Relaxed point defects in MgTe (F-43m)

Each is one defect in a periodic cell, named by the atoms that it adds and removes. Nearby atoms may have rearranged, and its site needn't be the most stable one. Unless it was free, the lattice is the bulk crystal's, which may come from another functional.

One interstitial H atom (HMg27Te27, charge +1), loosely relaxed in r2SCAN+rVV10:
55
Lattice="9.662 0 -9.662 0 9.662 -9.662 9.662 9.662 0" pbc="T T T"
Te 11.567 11.084 -17.883
Te 14.539 14.505 -17.692
Te 17.705 17.707 -17.668
H 11 12.225 -16.77
Te 11.316 8.031 -14.489
Te 8.042 11.197 -14.482
Te 14.541 11.299 -14.478
Te 11.306 14.512 -14.472
Te 17.738 14.499 -14.489
Te 14.471 17.698 -14.483
Mg 9.718 9.634 -12.87
Mg 12.888 12.849 -12.861
Mg 6.479 12.874 -12.868
Mg 16.103 16.091 -12.9
Mg 9.705 16.157 -12.83
Te 11.313 4.826 -11.285
Te 8.075 8.028 -11.307
Te 14.531 8.048 -11.276
Te 4.894 11.234 -11.301
Te 11.284 11.259 -11.264
Te 17.701 11.326 -11.281
Te 8.097 14.496 -11.276
Te 14.463 14.514 -11.293
Te 11.288 17.79 -11.203
Mg 9.709 6.457 -9.702
Mg 6.515 9.649 -9.678
Mg 12.897 9.639 -9.675
Mg 19.173 9.641 -9.689
Mg 9.69 12.88 -9.653
Mg 16.026 12.876 -9.686
Mg 6.476 16.102 -9.67
Mg 3.213 6.435 -9.647
Te 8.026 4.851 -8.139
Te 4.89 8.029 -8.094
Te 11.279 8.047 -8.064
Te 8.081 11.267 -8.057
Te 14.472 11.268 -8.055
Te 11.287 14.493 -8.041
Mg 12.892 6.459 -6.472
Mg 16.041 9.645 -6.452
Mg 3.236 3.231 -6.429
Mg 0.029 6.432 -6.432
Mg 6.472 6.459 -6.448
Mg 9.69 9.665 -6.447
Mg 6.5 12.881 -6.446
Mg 3.41 9.532 -6.329
Mg 9.27 3.574 -6.104
Te 4.895 4.818 -4.842
Te 8.092 8.049 -4.828
Te 11.286 11.279 -4.834
Mg 3.221 0.015 -3.232
Mg 0.03 3.23 -3.234
Mg 3.284 6.423 -3.227
Mg 6.476 9.658 -3.22
Mg 3.402 3.314 -0.119

One interstitial H atom (HMg27Te27, charge -1), relaxed in r2SCAN+rVV10:
55
Lattice="9.662 0 -9.662 0 9.662 -9.662 9.662 9.662 0" pbc="T T T"
Te 11.261 11.3 -17.695
Te 14.54 14.461 -17.711
Te 17.703 17.738 -17.696
Mg 9.644 6.466 -16.067
Mg 12.867 9.692 -16.066
Mg 13.198 15.784 -15.652
Te 11.26 8.075 -14.469
Te 8.054 11.273 -14.456
Te 14.53 11.275 -14.523
Te 17.716 14.461 -14.537
Te 14.459 17.941 -14.458
Te 11.043 14.526 -14.446
H 14.251 14.728 -14.268
Mg 13.185 13.316 -13.178
Mg 15.646 15.775 -13.2
Mg 9.645 3.266 -12.869
Mg 12.877 6.455 -12.873
Mg 16.073 9.692 -12.859
Mg 6.435 12.888 -12.865
Mg 9.65 9.658 -12.77
Te 7.944 7.902 -11.422
Te 11.396 11.354 -11.395
Te 11.259 4.86 -11.254
Te 14.474 8.074 -11.256
Te 17.703 11.301 -11.256
Te 4.831 11.302 -11.218
Te 8.019 14.494 -11.213
Te 11.245 17.743 -11.244
Te 14.449 14.524 -11.033
Mg 9.657 6.561 -9.658
Mg 6.496 9.573 -9.748
Mg 12.772 9.659 -9.651
Mg 9.737 12.824 -9.735
Mg 9.645 0.031 -9.64
Mg 6.449 3.218 -9.597
Mg 12.872 3.264 -9.639
Mg 3.156 6.502 -9.554
Mg 16.072 6.467 -9.637
Te 8.053 4.873 -8.05
Te 8.13 11.181 -8.131
Te 14.459 11.271 -8.055
Te 4.827 8.107 -8.019
Te 11.216 14.494 -8.018
Te 11.418 7.906 -7.945
Mg 9.747 9.577 -6.495
Mg 6.514 12.81 -6.509
Mg 6.446 0.064 -6.445
Mg 9.601 3.219 -6.444
Mg 6.433 6.459 -6.432
Mg 12.868 12.888 -6.437
Te 4.823 4.837 -4.822
Te 8.02 8.108 -4.826
Te 11.219 11.304 -4.83
Mg 3.161 0.103 -3.161
Mg 9.555 6.502 -3.154

One interstitial Zn atom (Mg27Te27Zn, charge -2), relaxed in r2SCAN+rVV10:
55
Lattice="9.662 0 -9.662 0 9.662 -9.662 9.662 9.662 0" pbc="T T T"
Mg 9.601 9.816 -19.096
Te 17.716 17.705 -17.711
Te 11.375 11.34 -17.649
Te 14.362 14.654 -17.641
Mg 6.669 9.815 -16.165
Mg 16.007 12.97 -16.16
Mg 9.764 12.853 -16.005
Te 14.564 11.126 -14.563
Te 14.858 17.875 -14.647
Te 11.246 8.013 -14.523
Te 17.597 14.541 -14.462
Te 8.119 11.338 -14.395
Te 11.412 14.22 -14.347
Mg 9.595 9.544 -12.853
Mg 19.269 12.941 -12.925
Mg 12.968 12.565 -12.798
Mg 6.433 12.928 -12.792
Zn 12.953 16.491 -12.806
Mg 15.74 16.04 -12.74
Te 4.675 11.223 -11.435
Te 8.124 14.654 -11.409
Te 11.253 4.833 -11.274
Te 7.943 7.95 -11.261
Te 14.495 8.035 -11.267
Te 17.798 11.212 -11.294
Te 11.203 11.128 -11.198
Te 14.653 13.986 -11.124
Te 11.12 17.876 -10.905
Mg 13.029 16.034 -10.03
Mg 6.325 9.693 -9.78
Mg 9.603 12.971 -9.761
Mg 9.628 6.424 -9.651
Mg 3.319 12.928 -9.674
Mg 6.448 16.028 -9.657
Mg 12.891 9.595 -9.602
Mg 6.618 2.967 -9.489
Te 4.844 7.948 -8.164
Te 7.931 11.36 -8.172
Te 11.303 14.541 -8.174
Te 8.13 4.756 -7.971
Te 11.202 8.051 -8.032
Te 14.472 11.218 -7.967
Mg 6.451 6.425 -6.473
Mg 3.253 9.542 -6.513
Mg 9.562 9.746 -6.541
Mg 12.838 12.943 -6.497
Mg 9.633 16.031 -6.473
Mg 12.584 6.871 -5.891
Te 4.827 4.834 -4.851
Te 8.068 8.054 -4.9
Te 11.173 11.359 -4.931
Mg 10.207 6.873 -3.517
Mg 12.6 9.394 -3.504
Mg 3.211 6.435 -3.228
Mg 6.495 9.595 -3.211

One interstitial Zn atom (Mg27Te27Zn, charge -1, atomic moments summing to 0.3 μB), loosely relaxed in r2SCAN+rVV10:
55
Lattice="9.662 0 -9.662 0 9.662 -9.662 9.662 9.662 0" pbc="T T T"
Te 14.559 14.491 -17.865
Te 11.275 11.31 -17.706
Te 17.746 17.71 -17.727
Mg 12.892 9.685 -16.107
Mg 16.13 12.958 -16.082
Mg 12.865 15.951 -16.069
Mg 16.098 19.285 -16.11
Te 17.952 14.483 -14.557
Te 11.293 8.1 -14.491
Te 8.025 11.231 -14.498
Te 14.496 11.259 -14.491
Zn 14.496 14.582 -14.487
Te 14.49 17.74 -14.496
Te 11.034 14.492 -14.431
Mg 12.873 6.457 -12.885
Mg 9.641 9.648 -12.866
Mg 16.1 9.685 -12.876
Mg 12.852 12.957 -12.909
Mg 16.122 15.952 -12.918
Mg 12.879 19.281 -12.885
Te 11.284 4.847 -11.255
Te 8.017 8.01 -11.305
Te 14.498 8.072 -11.28
Te 4.825 11.242 -11.294
Te 11.273 11.268 -11.277
Te 17.714 11.311 -11.278
Te 8.026 14.457 -11.267
Te 11.236 17.708 -11.262
Te 14.427 14.484 -11.122
Mg 9.664 0.044 -9.661
Mg 9.662 6.476 -9.662
Mg 6.455 9.649 -9.679
Mg 9.663 12.875 -9.66
Mg 6.422 3.212 -9.627
Mg 3.189 6.46 -9.619
Mg 12.872 9.65 -9.646
Te 8.043 4.845 -8.068
Te 11.299 14.463 -8.057
Te 11.307 8.013 -8.019
Te 4.828 8.07 -8.047
Te 8.051 11.268 -8.045
Te 14.495 11.252 -8.034
Mg 0.106 6.458 -6.471
Mg 9.685 9.651 -6.456
Mg 3.228 3.213 -6.422
Mg 9.585 3.208 -6.432
Mg 6.456 6.46 -6.441
Te 4.837 4.851 -4.831
Te 8.032 8.102 -4.832
Te 11.302 11.238 -4.83
Mg 0.08 3.208 -3.229
Mg 6.436 3.203 -3.24
Mg 9.549 6.458 -3.19
Mg 3.243 3.209 -0.035
Mg 6.474 6.461 -0.049

One interstitial Zn atom (Mg64Te64Zn, charge +2), relaxed in r2SCAN+rVV10:
129
Lattice="-12.8827 0 12.8827 0 12.8827 12.8827 -12.8827 12.8827 0" pbc="T T T"
Mg -0.068 0.054 0.055
Mg -6.379 6.366 0.061
Mg -9.657 9.667 0.18
Mg -0.017 3.195 3.199
Mg -3.236 6.42 3.204
Mg -9.656 6.437 3.252
Mg -12.887 9.665 3.251
Mg -6.437 9.658 3.253
Mg -9.667 12.884 3.253
Te -4.839 4.822 4.825
Te -8.052 8.054 4.838
Te -11.273 11.271 4.838
Te -14.502 14.477 4.821
Mg -0.11 6.319 6.326
Mg -6.383 0.057 6.373
Mg -3.237 3.198 6.425
Mg -9.659 3.254 6.437
Mg -6.445 6.438 6.44
Mg -16.077 9.666 6.441
Mg -3.255 9.653 6.434
Mg -12.887 12.876 6.443
Mg -6.451 12.874 6.45
Mg -9.669 16.065 6.437
Mg -12.879 6.451 6.45
Mg -9.665 9.66 6.453
Te -4.84 8.049 8.049
Te -8.055 4.838 8.054
Te -11.277 8.056 8.056
Te -14.494 11.273 8.057
Te -8.057 11.27 8.053
Te -17.731 14.478 8.071
Te -11.276 14.483 8.052
Te -14.503 17.698 8.064
Mg -0.184 9.657 9.649
Mg -9.663 0.184 9.663
Mg -12.889 3.254 9.667
Mg -6.44 3.253 9.659
Mg -16.077 6.439 9.67
Mg -3.254 6.433 9.653
Mg -9.666 6.454 9.662
Mg -19.146 9.673 9.67
Mg -12.877 9.663 9.664
Mg -6.456 9.659 9.659
Mg -16.075 12.891 9.663
Mg -9.667 12.868 9.663
Mg -3.257 12.883 9.661
Mg -12.888 16.069 9.659
Mg -6.444 16.071 9.663
Mg -9.674 19.145 9.653
Te -11.275 4.839 11.273
Te -14.493 8.056 11.275
Te -8.058 8.054 11.271
Te -17.69 11.305 11.306
Te -11.279 11.273 11.274
Te -4.84 11.268 11.267
Te -20.91 14.521 11.299
Te -14.497 14.499 11.282
Te -8.059 14.487 11.269
Te -17.716 17.715 11.276
Te -11.302 17.69 11.295
Te -14.52 20.907 11.288
Mg -9.669 3.253 12.887
Mg -12.888 6.443 12.88
Mg -6.452 6.45 12.874
Mg -16.074 9.662 12.891
Mg -9.669 9.662 12.87
Mg -3.254 9.661 12.88
Mg -19.305 12.913 12.909
Mg -12.881 12.879 12.878
Mg -6.454 12.872 12.873
Mg -16.104 16.113 12.887
Mg -9.664 16.072 12.884
Mg -3.226 16.087 12.879
Mg -12.9 19.313 12.901
Te -14.5 4.82 14.482
Te -17.728 8.067 14.481
Te -11.279 8.053 14.486
Te -20.906 11.3 14.52
Te -14.499 11.284 14.498
Te -8.06 11.269 14.487
Te -24.137 14.472 14.474
Te -17.708 14.51 14.506
Te -11.284 14.498 14.493
Te -4.838 14.48 14.484
Te -20.933 17.716 14.492
Te -14.499 17.719 14.501
Te -8.071 17.715 14.486
Te -17.718 20.931 14.491
Te -11.292 20.913 14.517
Te -14.487 24.129 14.479
Mg -9.672 6.436 16.068
Mg -12.892 9.658 16.071
Mg -6.445 9.662 16.072
Mg -16.105 12.891 16.11
Mg -9.666 12.887 16.07
Mg -3.229 12.871 16.092
Mg -19.329 16.112 16.11
Mg -12.885 16.112 16.105
Mg -6.441 16.089 16.097
Mg -16.108 19.332 16.107
Te -14.501 8.061 17.706
Te -17.714 11.278 17.715
Te -11.309 11.3 17.687
Te -20.93 14.491 17.713
Te -14.502 14.511 17.712
Te -8.077 14.483 17.72
Te -24.141 17.695 17.699
Te -17.713 17.718 17.713
Te -11.278 17.719 17.716
Te -20.921 20.908 17.688
Te -14.495 20.933 17.717
Te -17.726 24.131 17.719
Mg -9.676 9.661 19.14
Mg -12.906 12.909 19.308
Mg -16.11 16.111 19.329
Mg -19.313 19.313 19.312
Te -14.523 11.295 20.902
Te -17.718 14.493 20.929
Te -11.298 14.523 20.91
Te -20.918 17.687 20.907
Te -14.495 17.718 20.933
Te -17.696 20.916 20.918
Te -24.118 20.977 20.97
Te -20.994 24.102 20.988
Zn -22.561 22.517 22.526
Te -14.487 14.479 24.129
Te -17.722 17.712 24.135
Te -20.988 20.985 24.102
Te -24.102 24.099 24.096

One interstitial Zn atom (Mg64Te64Zn), relaxed in r2SCAN+rVV10:
129
Lattice="-12.8827 0 12.8827 0 12.8827 12.8827 -12.8827 12.8827 0" pbc="T T T"
Mg -6.43 6.429 0.031
Mg -9.682 9.68 0.035
Mg -3.217 0.007 3.219
Mg -6.439 3.221 3.219
Mg -9.664 6.441 3.223
Mg -3.221 6.439 3.219
Mg -12.885 9.667 3.221
Mg -6.445 9.66 3.223
Mg -9.668 12.884 3.221
Te -4.833 4.834 4.828
Te -8.055 8.05 4.834
Te -11.273 11.272 4.835
Te -14.489 14.499 4.828
Mg -6.427 0.033 6.424
Mg -3.222 3.221 6.436
Mg -12.882 6.441 6.441
Mg -6.443 6.441 6.44
Mg -0.034 6.426 6.428
Mg -16.071 9.677 6.424
Mg -9.662 9.661 6.442
Mg -3.224 9.662 6.441
Mg -12.885 12.884 6.438
Mg -6.441 12.879 6.441
Mg -9.68 16.07 6.425
Te -8.054 4.833 8.047
Te -11.27 8.049 8.05
Te -4.834 8.05 8.05
Te -14.486 11.281 8.056
Te -8.052 11.269 8.052
Te -17.704 14.502 8.054
Te -11.283 14.484 8.057
Te -14.503 17.702 8.056
Mg -9.677 0.032 9.674
Mg -12.882 3.221 9.664
Mg -6.444 3.221 9.658
Mg -16.07 6.429 9.674
Mg -9.661 6.441 9.66
Mg -3.223 6.441 9.661
Mg -19.317 9.673 9.669
Mg -12.881 9.659 9.659
Mg -6.441 9.66 9.661
Mg -0.034 9.679 9.68
Mg -16.103 12.885 9.662
Mg -9.663 12.878 9.663
Mg -3.217 12.885 9.666
Mg -12.893 16.094 9.664
Mg -6.423 16.07 9.681
Mg -9.683 19.302 9.682
Te -11.271 4.833 11.269
Te -8.05 8.049 11.269
Te -14.486 8.057 11.282
Te -17.71 11.276 11.276
Te -11.275 11.267 11.274
Te -4.831 11.272 11.269
Te -20.93 14.501 11.28
Te -14.497 14.487 11.278
Te -8.057 14.484 11.283
Te -17.713 17.709 11.269
Te -11.288 17.697 11.288
Te -14.502 20.93 11.282
Mg -12.883 0.008 12.885
Mg -16.099 3.226 12.885
Mg -9.666 3.22 12.881
Mg -12.881 6.438 12.881
Mg -6.439 6.439 12.879
Mg -16.101 9.663 12.885
Mg -9.66 9.66 12.88
Mg -3.218 9.668 12.884
Mg -19.324 12.885 12.884
Mg -12.884 12.879 12.884
Mg -6.435 12.884 12.884
Mg -16.105 16.101 12.882
Mg -9.664 16.094 12.893
Mg -12.891 19.323 12.891
Te -14.489 4.835 14.494
Te -17.705 8.058 14.5
Te -11.281 8.056 14.484
Te -20.931 11.282 14.501
Te -14.492 11.268 14.492
Te -8.055 11.281 14.485
Te -24.158 14.499 14.496
Te -17.708 14.486 14.49
Te -11.278 14.486 14.497
Te -4.826 14.498 14.491
Te -20.929 17.701 14.482
Te -14.495 17.705 14.494
Te -8.058 17.705 14.502
Te -17.703 20.93 14.482
Te -11.283 20.931 14.503
Te -14.492 24.164 14.493
Mg -12.882 3.226 16.103
Mg -9.672 6.427 16.068
Mg -12.885 9.66 16.099
Mg -6.422 9.678 16.069
Mg -16.101 12.879 16.101
Mg -9.663 12.883 16.102
Mg -19.322 16.094 16.094
Mg -12.883 16.101 16.104
Mg -16.098 19.322 16.098
Te -20.925 20.928 17.636
Te -14.501 8.056 17.704
Te -17.714 11.271 17.709
Te -11.276 11.271 17.708
Te -20.93 14.485 17.705
Te -14.488 14.486 17.709
Te -8.057 14.502 17.702
Te -24.154 17.72 17.712
Te -17.701 17.697 17.702
Te -11.276 17.712 17.712
Te -14.484 20.929 17.704
Te -17.71 24.16 17.71
Mg -9.669 9.66 19.312
Mg -12.882 12.882 19.322
Mg -16.093 16.094 19.323
Mg -9.664 16.104 19.322
Mg -19.309 19.302 19.31
Te -14.5 11.281 20.929
Te -17.704 14.485 20.93
Te -11.283 14.501 20.928
Te -20.936 17.637 20.937
Te -14.484 17.703 20.93
Te -24.232 20.93 20.94
Zn -20.941 20.93 20.943
Te -17.642 20.934 20.93
Te -20.935 24.229 20.931
Te -14.493 14.499 24.158
Te -17.711 17.718 24.157
Te -20.942 20.935 24.229
Te -24.158 24.161 24.157

One interstitial Zn atom (Mg64Te64Zn, charge +1, atomic moments summing to 0.5 μB), relaxed in r2SCAN+rVV10:
129
Lattice="-12.8827 0 12.8827 0 12.8827 12.8827 -12.8827 12.8827 0" pbc="T T T"
Mg -3.22 3.22 0.003
Mg -0.079 0.074 0.078
Mg -6.37 6.367 0.071
Mg -9.662 9.66 0.091
Mg -3.219 0 3.219
Mg -6.432 3.221 3.219
Mg -0.005 3.219 3.22
Mg -9.658 6.438 3.242
Mg -3.219 6.438 3.219
Mg -12.884 9.663 3.24
Mg -6.439 9.661 3.238
Mg -9.663 12.883 3.238
Te -4.828 4.833 4.83
Te -8.051 8.054 4.835
Te -11.27 11.27 4.836
Te -14.491 14.49 4.831
Mg -6.36 0.077 6.361
Mg -9.658 3.237 6.443
Mg -3.218 3.22 6.435
Mg -12.876 6.446 6.448
Mg -6.442 6.442 6.443
Mg -0.071 6.366 6.37
Mg -16.085 9.664 6.44
Mg -9.661 9.661 6.449
Mg -3.239 9.661 6.439
Mg -12.881 12.878 6.444
Mg -6.447 12.878 6.446
Mg -9.665 16.082 6.438
Te -8.052 4.836 8.054
Te -11.271 8.055 8.056
Te -4.835 8.053 8.052
Te -14.491 11.272 8.055
Te -8.054 11.273 8.055
Te -17.703 14.504 8.064
Te -11.273 14.489 8.054
Te -14.501 17.706 8.065
Mg -9.662 0.076 9.663
Mg -12.881 3.237 9.665
Mg -6.441 3.236 9.66
Mg -16.083 6.439 9.665
Mg -9.662 6.448 9.664
Mg -3.242 6.437 9.659
Mg -19.231 9.663 9.662
Mg -12.876 9.664 9.665
Mg -6.448 9.662 9.661
Mg -0.093 9.659 9.662
Mg -16.087 12.887 9.661
Mg -9.665 12.876 9.665
Mg -3.238 12.884 9.663
Mg -12.887 16.084 9.661
Mg -6.44 16.082 9.664
Mg -9.663 19.222 9.662
Te -11.271 4.836 11.273
Te -14.491 8.056 11.273
Te -8.055 8.056 11.273
Te -17.704 11.287 11.285
Te -11.276 11.276 11.277
Te -4.835 11.271 11.27
Te -20.926 14.5 11.281
Te -14.495 14.495 11.278
Te -8.054 14.489 11.273
Te -17.717 17.714 11.277
Te -11.287 17.7 11.287
Te -14.508 20.92 11.284
Mg -9.664 3.236 12.884
Mg -12.881 6.445 12.881
Mg -6.447 6.446 12.878
Mg -16.087 9.664 12.885
Mg -9.664 9.664 12.878
Mg -3.24 9.662 12.884
Mg -19.314 12.898 12.895
Mg -12.882 12.883 12.883
Mg -6.443 12.879 12.881
Mg -16.103 16.108 12.885
Mg -9.66 16.085 12.887
Mg -12.893 19.317 12.894
Te -14.492 4.832 14.491
Te -17.708 8.066 14.499
Te -11.274 8.056 14.491
Te -20.922 11.284 14.503
Te -14.495 11.279 14.495
Te -8.054 11.273 14.491
Te -24.141 14.5 14.502
Te -17.712 14.502 14.499
Te -11.278 14.495 14.496
Te -4.829 14.49 14.491
Te -20.931 17.715 14.49
Te -14.495 17.716 14.498
Te -8.064 17.706 14.502
Te -17.717 20.93 14.491
Te -11.282 20.921 14.508
Te -14.502 24.138 14.502
Mg -9.666 6.438 16.084
Mg -12.885 9.664 16.087
Mg -6.441 9.664 16.085
Mg -16.104 12.887 16.106
Mg -9.66 12.887 16.087
Mg -19.326 16.109 16.106
Mg -12.883 16.108 16.106
Mg -16.104 19.329 16.105
Te -14.499 8.066 17.707
Te -17.715 11.278 17.714
Te -11.284 11.287 17.705
Te -20.93 14.492 17.714
Te -14.495 14.5 17.714
Te -8.063 14.505 17.704
Te -24.142 17.704 17.706
Te -17.711 17.715 17.713
Te -11.274 17.715 17.719
Te -20.925 20.922 17.701
Te -14.49 20.93 17.718
Te -17.703 24.14 17.703
Mg -9.663 9.662 19.234
Mg -12.893 12.897 19.316
Mg -16.104 16.108 19.327
Mg -19.316 19.317 19.315
Te -14.504 11.284 20.922
Te -17.714 14.492 20.929
Te -11.28 14.5 20.927
Te -20.922 17.698 20.921
Te -14.488 17.715 20.932
Te -24.175 20.906 20.915
Te -17.701 20.922 20.924
Te -20.9 24.18 20.902
Zn -22.542 22.563 22.542
Te -14.501 14.501 24.14
Te -17.707 17.705 24.14
Te -20.914 20.907 24.173
Te -24.187 24.175 24.187

One interstitial Cu atom (CuMg64Te64, charge +1), relaxed in r2SCAN+rVV10:
129
Lattice="-12.8827 0 12.8827 0 12.8827 12.8827 -12.8827 12.8827 0" pbc="T T T"
Mg -0.026 0.016 0.014
Mg -6.419 6.416 0.021
Mg -9.67 9.66 0.077
Mg -6.433 3.217 3.221
Mg -0.008 3.214 3.214
Mg -9.66 6.439 3.231
Mg -3.221 6.435 3.217
Mg -12.888 9.661 3.231
Mg -6.445 9.66 3.226
Mg -9.668 12.881 3.229
Te -4.829 4.83 4.833
Te -8.055 8.054 4.828
Te -11.276 11.269 4.828
Te -14.495 14.488 4.829
Mg -6.424 0.014 6.423
Mg -9.661 3.237 6.433
Mg -12.882 6.446 6.44
Mg -6.446 6.442 6.437
Mg -0.027 6.412 6.412
Mg -16.087 9.666 6.441
Mg -9.665 9.662 6.441
Mg -3.242 9.656 6.43
Mg -12.88 12.881 6.441
Mg -6.448 12.878 6.438
Mg -16.105 16.096 6.439
Mg -9.664 16.088 6.432
Te -8.055 4.835 8.047
Te -4.837 8.05 8.046
Te -11.274 8.053 8.046
Te -8.054 11.27 8.046
Te -11.268 14.491 8.047
Te -14.487 11.274 8.054
Te -17.723 14.482 8.059
Te -14.489 17.716 8.057
Mg -0.097 9.658 9.648
Mg -9.671 0.087 9.654
Mg -12.889 3.238 9.659
Mg -6.446 3.233 9.656
Mg -16.087 6.442 9.666
Mg -9.665 6.447 9.656
Mg -3.241 6.435 9.656
Mg -19.231 9.669 9.666
Mg -12.873 9.663 9.661
Mg -6.449 9.66 9.656
Mg -16.083 12.888 9.661
Mg -9.659 12.878 9.657
Mg -3.238 12.882 9.656
Mg -12.879 16.091 9.659
Mg -6.439 16.088 9.659
Mg -9.658 19.24 9.654
Te -11.275 4.835 11.266
Te -14.487 8.055 11.271
Te -8.054 8.05 11.265
Te -17.697 11.288 11.287
Te -11.268 11.275 11.268
Te -4.834 11.268 11.265
Te -20.931 14.501 11.278
Te -14.488 14.497 11.275
Te -8.049 14.488 11.268
Te -17.719 17.709 11.271
Te -11.276 17.706 11.279
Te -14.507 20.918 11.276
Mg -9.67 3.234 12.879
Mg -12.88 6.443 12.88
Mg -6.448 6.443 12.874
Mg -16.083 9.661 12.887
Mg -9.66 9.662 12.872
Mg -3.236 9.66 12.878
Mg -19.32 12.893 12.889
Mg -12.874 12.881 12.878
Mg -6.44 12.877 12.876
Mg -16.105 16.104 12.879
Mg -9.654 16.088 12.881
Mg -3.221 16.098 12.88
Mg -12.892 19.313 12.886
Te -14.494 4.829 14.486
Te -17.719 8.058 14.484
Te -11.27 8.054 14.487
Te -20.93 11.28 14.495
Te -14.489 11.278 14.493
Te -8.05 11.269 14.486
Te -24.153 14.482 14.48
Te -17.715 14.498 14.491
Te -11.271 14.497 14.49
Te -4.831 14.488 14.489
Te -20.936 17.711 14.486
Te -14.497 17.712 14.491
Te -8.055 17.717 14.488
Te -17.715 20.929 14.487
Te -11.286 20.922 14.499
Te -14.49 24.145 14.482
Mg -9.665 6.436 16.083
Mg -12.881 9.661 16.088
Mg -6.438 9.66 16.086
Mg -16.107 12.884 16.098
Mg -9.656 12.886 16.084
Mg -3.223 12.879 16.102
Mg -19.328 16.105 16.101
Mg -12.883 16.104 16.099
Mg -16.105 19.324 16.099
Te -14.488 8.057 17.714
Te -17.718 11.274 17.706
Te -11.279 11.286 17.699
Te -20.935 14.491 17.707
Te -14.498 14.498 17.705
Te -8.055 14.485 17.719
Te -24.152 17.715 17.712
Te -17.713 17.713 17.708
Te -11.277 17.716 17.71
Te -20.923 20.919 17.698
Te -14.497 20.932 17.711
Te -17.722 24.146 17.72
Mg -9.66 9.66 19.232
Mg -12.893 12.893 19.308
Mg -16.105 16.105 19.321
Mg -19.312 19.318 19.316
Te -14.51 11.283 20.91
Te -17.716 14.492 20.926
Te -11.289 14.509 20.916
Te -20.923 17.701 20.918
Te -14.496 17.717 20.929
Te -17.702 20.926 20.926
Te -24.118 20.972 20.966
Te -20.981 24.109 20.979
Cu -22.555 22.522 22.551
Te -14.488 14.483 24.139
Te -17.719 17.718 24.146
Te -20.971 20.976 24.111
Te -24.122 24.111 24.102

One interstitial Cu atom (CuMg64Te64, charge -1), relaxed in r2SCAN+rVV10:
129
Lattice="-12.8827 0 12.8827 0 12.8827 12.8827 -12.8827 12.8827 0" pbc="T T T"
Mg -3.214 0.026 3.216
Mg -3.23 6.451 3.231
Mg -6.462 9.657 3.229
Mg -9.674 12.886 3.23
Te -4.839 4.83 4.837
Te -8.072 8.041 4.84
Te -11.29 11.269 4.834
Te -14.488 14.512 4.834
Mg -6.427 0.054 6.426
Mg -16.032 9.695 6.385
Mg -9.68 9.66 6.449
Mg -12.893 12.887 6.449
Mg -9.683 16.057 6.435
Mg -6.452 6.438 6.452
Mg -3.229 9.659 6.463
Mg -6.461 12.889 6.459
Mg -16.094 16.116 6.455
Mg -12.873 19.335 6.468
Te -8.06 4.824 8.06
Te -11.286 8.045 8.058
Te -4.841 8.042 8.071
Te -14.487 11.293 8.064
Te -8.07 11.265 8.069
Te -17.692 14.506 8.063
Te -11.305 14.482 8.074
Te -14.487 17.713 8.071
Mg -9.669 0.058 9.671
Mg -16.049 6.413 9.665
Mg -9.672 6.439 9.671
Mg -12.899 9.658 9.667
Mg -6.45 9.661 9.679
Mg -16.167 12.821 9.692
Mg -9.682 12.88 9.68
Mg -3.232 12.889 9.675
Mg -12.944 16.049 9.698
Mg -19.323 16.097 9.67
Mg -6.437 16.059 9.682
Mg -9.718 19.132 9.715
Mg -16.103 19.317 9.684
Mg -12.924 22.564 9.725
Te -17.812 11.182 11.225
Te -11.28 4.824 11.28
Te -8.059 8.046 11.285
Te -14.493 8.055 11.296
Te -11.293 11.268 11.289
Te -4.836 11.27 11.29
Te -14.558 14.442 11.305
Te -20.926 14.503 11.298
Te -8.077 14.483 11.303
Te -17.717 17.705 11.288
Te -14.507 20.918 11.311
Te -11.374 17.634 11.37
Mg -12.89 0.027 12.892
Mg -16.119 3.248 12.881
Mg -12.888 6.445 12.886
Mg -16.146 9.669 12.867
Mg -9.67 9.66 12.896
Mg -19.33 12.839 12.874
Mg -12.917 12.86 12.912
Mg -6.451 12.889 12.891
Mg -22.541 16.101 12.894
Mg -16.148 16.068 12.926
Mg -9.702 16.051 12.939
Mg -19.327 19.32 12.906
Mg -6.469 19.331 12.873
Mg -16.103 22.539 12.901
Mg -9.722 22.559 12.922
Mg -12.965 19.282 12.963
Te -14.502 4.841 14.502
Te -17.735 8.045 14.498
Te -11.299 8.057 14.49
Te -14.523 11.244 14.518
Te -20.961 11.264 14.509
Te -8.067 11.296 14.484
Te -24.167 14.509 14.51
Te -17.763 14.462 14.523
Te -4.834 14.509 14.489
Te -20.918 17.676 14.49
Te -8.074 17.71 14.485
Te -17.679 20.911 14.489
Te -11.31 20.915 14.505
Te -14.493 24.173 14.494
Te -11.311 14.444 14.552
Te -14.569 17.676 14.566
Mg -9.667 6.416 16.046
Mg -6.388 9.699 16.031
Mg -12.88 3.25 16.12
Mg -12.872 9.671 16.141
Mg -16.124 12.878 16.121
Mg -12.929 16.069 16.146
Mg -6.456 16.115 16.094
Mg -9.684 19.315 16.103
Mg -12.899 22.537 16.1
Mg -9.697 12.824 16.162
Mg -19.267 16.162 16.195
Mg -16.229 19.237 16.226
Te -20.892 20.93 17.49
Te -14.499 8.048 17.735
Te -17.736 11.258 17.735
Te -20.941 14.478 17.706
Te -8.065 14.505 17.69
Te -24.146 17.734 17.729
Te -11.289 17.704 17.716
Te -14.489 20.909 17.675
Te -17.704 24.183 17.704
Te -11.232 11.186 17.807
Te -14.527 14.462 17.76
Te -17.893 17.828 17.889
Mg -12.877 12.843 19.33
Mg -9.67 16.096 19.323
Mg -16.198 16.164 19.265
Mg -12.908 19.318 19.325
Mg -22.337 22.403 19.343
Mg -19.988 20.013 19.982
Te -17.709 14.479 20.94
Te -11.297 14.503 20.928
Te -14.49 17.673 20.917
Te -17.493 20.923 20.887
Te -20.938 24.301 20.938
Te -14.51 11.267 20.962
Te -20.986 17.562 20.983
Te -24.217 20.935 21.038
Cu -21.546 21.296 21.538
Mg -19.349 22.393 22.328
Mg -12.894 16.1 22.542
Te -17.729 17.731 24.147
Te -14.509 14.508 24.168
Te -21.038 20.93 24.215
Te -24.162 24.192 24.165
